Relaxed structures: InAs0.5P0.5/InAs on InAs0.75P0.25(001)

Each layer is strained to the substrate's lattice, and an alloy is one quasirandom cell.

Bulk InAs0.5P0.5, strained in its (001) plane (InAs0.5P0.5), relaxed in r2SCAN+rVV10:
{"group": "C2", "cell": {"a": 12.072, "b": 12.072, "c": 11.85, "beta": 90.0}, "sites": [["As", "4c", 0.125, 0.8732, 0.8732], ["As", "4c", 0.1251, 0.3768, 0.8726], ["As", "4c", 0.1267, 0.125, 0.6229], ["As", "4c", 0.1269, 0.125, 0.1271], ["In", "2a", 0, 0.2502, 0], ["In", "2a", 0, 0.7443, 0], ["In", "2b", 0, 0.2557, 0.5], ["In", "2b", 0, 0.7497, 0.5], ["In", "4c", 0.0026, 0.5029, 0.2543], ["In", "4c", 0.0028, 0.997, 0.2542], ["In", "4c", 0.2443, 0.75, 0.2503], ["In", "4c", 0.2469, 0.5027, 0.004], ["In", "4c", 0.2471, 0.4974, 0.5038], ["In", "4c", 0.2497, 0.7501, 0.7418], ["P", "4c", 0.1231, 0.625, 0.1272], ["P", "4c", 0.1233, 0.625, 0.6228], ["P", "4c", 0.125, 0.3768, 0.3769], ["P", "4c", 0.1251, 0.8732, 0.3775]]}

A superlattice of the two layers (38 As, 48 In and 10 P atoms), relaxed in r2SCAN:
96
Lattice="8.5362 0 0 0 8.5362 0 0 0 36.2106" pbc="T T T"
In 4.265 0.001 0.694
In 0.041 4.283 0.749
In 4.229 4.268 0.729
In 0.003 8.52 0.716
P 2.143 4.279 2.213
As 6.395 4.278 2.226
As 2.142 8.528 2.235
As 6.393 8.526 2.232
In 6.401 2.136 3.74
In 2.137 2.188 3.687
In 2.174 6.35 3.722
In 6.359 6.399 3.774
As 4.252 2.149 5.241
As 0.018 2.151 5.238
As 0.015 6.386 5.231
P 4.25 6.385 5.223
In 4.265 4.318 6.734
In 0.052 8.533 6.736
In 4.219 8.484 6.686
In 0.002 4.273 6.784
P 2.149 4.283 8.187
P 6.386 4.285 8.184
P 2.152 8.52 8.191
As 6.388 8.522 8.185
In 2.181 2.137 9.592
In 6.353 2.184 9.639
In 2.138 6.398 9.638
In 6.4 6.356 9.684
As 0.015 2.148 11.094
P 4.251 2.151 11.093
P 0.016 6.384 11.086
P 4.253 6.387 11.09
In 4.218 4.271 12.544
In 0.002 8.484 12.542
In 4.265 8.535 12.492
In 0.053 4.318 12.592
As 6.387 4.287 14.038
As 2.151 8.519 14.046
As 6.385 8.516 14.041
P 2.152 4.288 14.058
In 6.402 2.136 15.536
In 2.136 2.176 15.501
In 2.192 6.364 15.561
In 6.343 6.399 15.595
As 0.011 2.141 17.047
As 4.259 2.14 17.05
As 0.008 6.396 17.042
P 4.258 6.395 17.074
In 4.258 8.501 18.539
In 0 4.272 18.579
In 4.268 4.302 18.552
In 0.01 8.533 18.565
As 2.141 4.274 20.096
As 6.394 4.275 20.094
As 2.142 8.529 20.094
As 6.395 8.53 20.075
In 2.142 2.134 21.617
In 6.394 2.13 21.611
In 2.135 6.402 21.63
In 6.401 6.407 21.624
As 8.535 2.133 23.14
As 4.27 2.133 23.155
As 4.27 6.403 23.159
As 8.534 6.404 23.156
In 0 0.004 24.682
In 4.268 0.001 24.687
In 4.269 4.267 24.685
In 8.535 4.264 24.68
As 2.133 0.001 26.215
As 6.403 0.001 26.215
As 2.133 4.267 26.215
As 6.403 4.267 26.215
In 2.134 2.133 27.748
In 6.402 2.134 27.746
In 2.134 6.403 27.747
In 6.402 6.402 27.746
As 4.269 2.132 29.278
As 8.535 2.132 29.278
As 4.269 6.404 29.28
As 8.535 6.404 29.278
In 4.272 0.002 30.814
In 8.532 0 30.812
In 0 4.268 30.805
In 4.268 4.266 30.808
As 2.132 0.003 32.338
As 2.132 4.264 32.335
As 6.404 4.264 32.337
As 6.404 0.004 32.355
In 2.124 2.134 33.872
In 6.413 2.143 33.885
In 2.135 6.402 33.858
In 6.401 6.393 33.871
As 0.006 2.143 35.425
As 4.262 2.144 35.394
As 0.006 6.392 35.394
As 4.262 6.393 35.394
